Relaxed structures from a DFT study of the etch step (*CH2)(*O)2SiF + HF(g) + HF(g) → (*O)2SiF2 + *CH3 + HF(g) (HF breaking the Si-C back bond, with a second HF as the proton's relay; CH2 in place of one of the site's O neighbours) on α-cristobalite SiO2(101) with 4.9 single silanols per nm²

They can include metastable forms and reference structures, such as a clean host or a free molecule. Learned potentials proposed many of the starting structures, and made any amorphous part.

A slab (CF2H18O62Si32), relaxed in r2SCAN+rVV10 with the first 40 atoms held:
115
Lattice="12.8567 0 0 -2.0524 12.6918 0 0 0 25" pbc="T T F"
H 7.08 2.814 6
H 3.353 5.987 6
H -0.375 9.16 6
H 8.755 12.333 6
H 1.73 0.184 6.474
H 10.859 3.357 6.474
H 7.132 6.53 6.474
H 3.405 9.703 6.474
O 5.86 1.102 7.332
O 2.133 4.275 7.332
O 11.262 7.448 7.332
O 7.535 10.621 7.332
Si 6.589 2.542 7.355
Si 2.862 5.715 7.355
Si -0.866 8.888 7.355
Si 8.264 12.061 7.355
Si 2.254 0.294 7.843
O 9.266 0.518 7.774
Si 11.383 3.467 7.843
O 5.539 3.691 7.774
Si 7.656 6.64 7.843
O 1.812 6.864 7.774
Si 3.929 9.813 7.843
O 10.942 10.037 7.774
O 0 2.816 7.898
O 9.129 5.989 7.898
O 5.402 9.162 7.898
O 1.675 12.335 7.898
Si 5.232 0.017 8.345
O 2.383 1.84 8.29
Si 1.505 3.19 8.345
O 11.512 5.013 8.29
Si 10.634 6.363 8.345
O 7.785 8.186 8.29
Si 6.907 9.536 8.345
O 4.058 11.358 8.29
O 7.806 2.577 8.414
O 4.078 5.75 8.414
O 0.351 8.923 8.414
O 9.48 12.096 8.414
O 10.411 2.66 8.846
Si 10.769 11.241 8.849
Si 9.103 1.712 8.861
Si 5.375 4.89 8.853
O 6.676 5.847 8.86
Si 1.648 8.057 8.854
O 2.95 9.021 8.87
O -0.77 12.179 8.865
O 1.63 3.936 9.767
O 10.72 7.054 9.798
O 6.882 10.159 9.843
O 5.243 0.551 9.883
O 5.201 4.281 10.343
O 1.463 7.424 10.332
O 10.447 10.735 10.346
O 8.938 1.163 10.379
O 0.458 2.132 11.14
Si 1.048 3.628 11.224
O 8.986 5.69 11.189
Si 10.029 6.915 11.237
Si 4.534 0.277 11.307
O 5.571 8.384 11.27
Si 6.272 9.84 11.298
O 1.627 11.595 11.258
O -0.099 4.699 11.586
O 9.202 8.244 11.583
O 3.599 1.54 11.658
O 9.83 3.292 11.671
O 5.182 10.965 11.725
Si 9.65 1.671 11.764
Si 11.007 10.915 11.848
O 11.105 0.96 11.869
Si 5.765 4.435 11.856
Si 1.919 7.612 11.876
O -0.471 10.09 11.907
O 7.271 3.873 12.002
O 3.419 7.076 12.115
Si 8.785 4.421 12.169
O -1.517 12.449 12.227
Si 12.639 1.182 12.26
O 2.234 3.722 12.323
O 5.791 5.982 12.293
O 1.889 9.171 12.255
Si 1.021 10.518 12.321
O 11.171 6.698 12.362
Si 4.978 7.369 12.401
O 7.411 9.955 12.43
O 5.624 0.125 12.529
Si 3.438 2.728 12.747
Si -0.38 5.814 12.722
O 4.812 3.567 12.84
O 0.906 6.784 12.833
Si 8.794 9.221 12.799
O 9.957 10.333 12.932
Si 4.436 11.545 13.011
C 8.81 1.33 13.344
H 7.734 1.491 13.348
H 9.047 0.335 13.701
O -0.066 1.91 13.717
O 9.05 4.836 13.718
F 3.512 10.457 13.68
O 0.97 11.201 13.802
O 5.163 8.014 13.874
H 9.977 4.867 13.999
H 0.825 1.876 14.1
H 9.242 2.032 14.065
O -0.77 5.066 14.118
O 2.962 2.09 14.172
H -0.446 4.161 14.222
H 6.059 8.064 14.227
O 8.483 8.418 14.175
F 5.354 11.875 14.236
H 3.325 1.231 14.41
H 9.043 7.68 14.431
H 1.597 10.841 14.433

A slab (CF2H18O62Si32), relaxed in r2SCAN+rVV10 with the first 40 atoms held:
115
Lattice="12.8567 0 0 -2.0524 12.6918 0 0 0 25" pbc="T T F"
H 7.08 2.814 6
H 3.353 5.987 6
H -0.375 9.16 6
H 8.755 12.333 6
H 1.73 0.184 6.474
H 10.859 3.357 6.474
H 7.132 6.53 6.474
H 3.405 9.703 6.474
O 5.86 1.102 7.332
O 2.133 4.275 7.332
O 11.262 7.448 7.332
O 7.535 10.621 7.332
Si 6.589 2.542 7.355
Si 2.862 5.715 7.355
Si -0.866 8.888 7.355
Si 8.264 12.061 7.355
Si 2.254 0.295 7.843
O 9.267 0.518 7.774
Si 11.383 3.467 7.843
O 5.539 3.691 7.774
Si 7.656 6.64 7.843
O 1.812 6.864 7.774
Si 3.929 9.813 7.843
O 10.941 10.037 7.774
O 0 2.816 7.898
O 9.129 5.989 7.898
O 5.402 9.162 7.898
O 1.675 12.335 7.898
Si 5.232 0.017 8.345
O 2.383 1.84 8.29
Si 1.505 3.19 8.345
O 11.512 5.013 8.29
Si 10.634 6.363 8.345
O 7.785 8.186 8.29
Si 6.907 9.536 8.345
O 4.058 11.358 8.29
O 7.806 2.577 8.414
O 4.078 5.75 8.414
O 0.351 8.923 8.414
O 9.481 12.096 8.414
O 10.411 2.662 8.846
Si 1.645 8.056 8.85
Si 10.771 11.241 8.847
Si 9.104 1.714 8.859
Si 5.374 4.89 8.85
O 6.674 5.849 8.861
O 2.948 9.019 8.87
O -0.769 12.18 8.864
O 1.634 3.937 9.766
O 10.71 7.046 9.803
O 5.241 0.544 9.886
O 6.898 10.136 9.856
O 5.189 4.281 10.337
O 1.43 7.417 10.319
O 10.472 10.726 10.345
O 8.945 1.159 10.372
O 0.462 2.128 11.126
Si 1.049 3.625 11.222
O 8.987 5.685 11.212
O 1.592 11.604 11.237
Si 4.516 0.276 11.301
Si 10.034 6.907 11.254
O 5.454 8.504 11.34
Si 6.304 9.88 11.33
O -0.099 4.688 11.588
O 9.228 8.245 11.607
O 3.614 1.56 11.656
O 9.816 3.279 11.695
Si 9.652 1.657 11.761
Si 5.76 4.462 11.843
O 5.358 11.136 11.76
O 11.113 0.956 11.867
Si 1.895 7.596 11.856
Si 11.016 10.917 11.851
O 7.254 3.875 11.985
O -0.473 10.07 11.957
O 3.392 7.038 12.066
Si 12.649 1.18 12.249
Si 8.768 4.413 12.184
O 5.8 6.026 12.233
O 1.886 9.159 12.236
O -1.496 12.452 12.211
O 2.226 3.718 12.328
Si 1.031 10.515 12.303
O 11.178 6.67 12.367
Si 4.936 7.375 12.394
O 5.575 0.082 12.54
O 7.426 9.874 12.478
Si 3.447 2.747 12.749
Si -0.378 5.794 12.737
O 4.802 3.615 12.842
O 0.899 6.782 12.836
Si 8.845 9.205 12.85
O 9.961 10.366 12.936
Si 4.473 11.572 13.014
C 8.789 1.261 13.314
H 7.717 1.445 13.299
F 3.712 10.282 13.535
H 9.002 0.243 13.622
O -0.053 1.903 13.709
O 8.969 4.793 13.746
O 1.119 11.261 13.754
O 5.194 7.852 13.924
H 0.839 1.875 14.089
H 9.214 1.915 14.081
O -0.729 5.049 14.138
H 9.865 4.984 14.053
O 2.994 2.096 14.176
H -0.463 4.123 14.209
H 4.706 8.623 14.225
O 8.788 8.454 14.274
F 5.203 11.955 14.349
H 3.399 1.258 14.418
H 8.013 7.922 14.475
H 0.956 10.723 14.532
